Relaxed structures from a DFT study of interstitial O in amorphous Ga-Zn oxide (Ga:Zn = 2:1)

They can include metastable forms and reference structures, such as a clean host or a free molecule. Learned potentials proposed many of the starting structures, and made any amorphous part.

A periodic cell (Ga48O97Zn24, charge -2), relaxed in HSE06:
169
Lattice="12.9388 0 0 0 12.9388 0 0 0 12.9388" pbc="T T T"
O 3.801 5.336 0.016
O 7.427 1.214 0.099
Zn 0.391 2.897 0.12
Ga 5.442 4.449 0.12
O 1.228 8.75 0.083
O 4.3 8.28 0.221
Zn 3.758 12.707 0.419
Ga 9.182 0.895 0.582
O 8.833 4.934 0.785
O 6.963 9.471 0.836
Ga 5.162 9.794 0.81
Zn 10.41 3.734 0.899
O 11.758 10.156 1.021
O 6.06 5.925 1.066
O 5.312 3.02 1.236
Ga 0.919 7.293 1.166
Ga 10.007 6.281 1.346
Ga 4.345 6.769 1.274
O 1.835 12.408 1.266
Ga 6.242 1.47 1.462
O 10.396 1.965 1.536
Ga 10.541 11.604 1.576
O 5.007 0.17 1.745
O 9.722 7.957 1.853
O 0.383 2.494 2.015
O 2.533 7 2.018
O 8.946 12.649 2.07
Zn 8.229 9.126 2.245
O 12.495 7.503 2.346
Ga 11.255 8.911 2.337
O 12.042 12.559 2.26
O 10.813 5.013 2.43
Ga 11.838 1.444 2.529
O 4.772 9.867 2.572
O 9.796 10.322 2.716
Ga 0.801 11.914 2.72
O 2.991 4.109 2.816
Zn 6.595 5.531 2.888
O 1.174 10.092 3.126
O 7.083 1.48 3.175
Zn 4.567 3.142 3.225
Ga 1.287 3.533 3.233
O 4.751 6.572 3.209
Zn 3.052 10.099 3.213
Ga 2.696 5.838 3.462
O 0.891 5.263 3.646
O 8.285 6.146 3.592
Ga 7.911 12.79 3.565
Zn 4.759 12.865 3.693
Ga 9.618 4.918 3.864
O 6.085 4.062 4.012
O 7.362 8.996 3.953
Zn 12.402 6.438 4.1
Ga 5.865 10.025 4.102
O 6.461 11.767 4.097
O 11.576 9.236 4.196
O 11.853 1.643 4.339
O 9.003 3.261 4.303
O 4.448 1.65 4.42
O 3.495 11.555 4.362
O 0.994 12.651 4.391
Ga 7.206 2.777 4.574
Zn 9.961 10.155 4.605
Ga 0.4 9.28 4.656
O 1.43 2.792 4.907
O 9.03 0.243 4.979
O 10.83 5.74 5.028
Ga 4.776 7.158 4.957
Zn 7.814 7.434 4.979
Zn 10.132 1.913 5.123
O 3.149 6.285 5.245
O 4.692 9.001 5.193
Ga 0.493 1.223 5.304
O 0.679 7.581 5.31
Ga 2.275 11.709 5.719
O 6.217 6.782 5.993
O 0.959 10.382 6.006
Zn 3.708 1.704 6.115
O 9.059 10.616 6.127
O 7.208 2.286 6.398
O 9.215 7.87 6.395
O 8.344 5.12 6.482
Ga 9.881 6.156 6.506
Ga 1.857 6.653 6.535
O 2.051 0.474 6.567
Ga 1.244 3.554 6.63
Ga 9.006 12.391 6.615
O 0.07 2.137 6.993
O 10.234 2.347 6.983
O 0.605 5.247 7.034
O 2.969 3.197 7.139
Zn 4.141 9.232 7.089
O 3.464 11.009 7.099
Zn 8.676 3.352 7.3
Ga 6.808 5.707 7.365
O 4.797 0.785 7.526
Ga 9.139 9.355 7.474
O 2.414 8.132 7.565
Zn 0.875 9.284 7.591
O 10.527 12.661 7.565
O 7.505 12.558 7.69
Ga 6.548 1.243 7.774
Ga 11.438 1.408 7.972
O 10.646 5.564 8.055
O 3.005 5.727 8.142
O 5.701 4.477 8.161
Ga 1.451 0.757 8.336
Ga 4.08 12.227 8.292
Ga 3.887 4.154 8.422
Ga 12.422 5.896 8.439
O 12.723 7.676 8.356
O 10.616 9.903 8.417
O 12.737 0.082 8.506
O 4.849 8.123 8.53
O 7.657 9.716 8.48
Ga 11.6 11.551 8.715
O 7.63 6.62 8.789
O 0.105 10.285 9.044
O 8.479 3.99 9.106
Ga 3.317 7.278 9.059
Ga 7.197 11.377 9.114
Zn 6.624 8.203 9.236
O 2.584 12.562 9.304
Ga 9.257 5.853 9.384
Ga 11.672 8.739 9.423
O 5.339 11.432 9.409
O 6.798 1.754 9.526
O 1.514 2.215 9.46
O 11.362 2.155 9.756
Zn 6.54 3.67 9.792
O 10.208 7.497 9.846
Zn 1.669 10.973 10.035
O 4.078 3.356 10.097
O 12.66 5.149 10.11
Zn 0.034 3.203 10.217
Zn 9.731 3.189 10.391
O 3.114 9.685 10.429
O 10.974 12.11 10.359
O 7.882 11.993 10.656
Ga 2.774 2.304 10.825
O 2.723 6.825 10.754
Ga 4.77 10.359 10.825
O 6.197 9.174 10.917
Zn 7.643 0.93 11.05
O 9.628 5.054 11.043
Ga 11.18 0.762 11.234
O 11.792 8.962 11.254
Zn 9.548 11.298 11.357
O 9.554 1.655 11.621
O 6.629 4.421 11.631
Ga 10.111 7.983 11.633
O 1.706 3.607 11.729
O 0.75 11.315 11.743
Ga 2.334 5.372 11.867
Ga 12.1 5.541 11.872
Zn 2.782 8.457 11.906
O 2.742 0.868 12.022
O 8.246 7.21 11.962
O 9.189 9.556 11.961
Ga 8.121 5.389 12.116
Ga 7.498 8.877 12.149
O 12.752 1.159 12.176
O 11.767 3.85 12.453
Ga 12.816 9.87 12.476
O 4.607 11.074 12.54
Ga 1.151 12.9 12.541
O 11.019 6.754 12.732
O 0.794 5.968 12.767
O 10.27 12.434 12.857
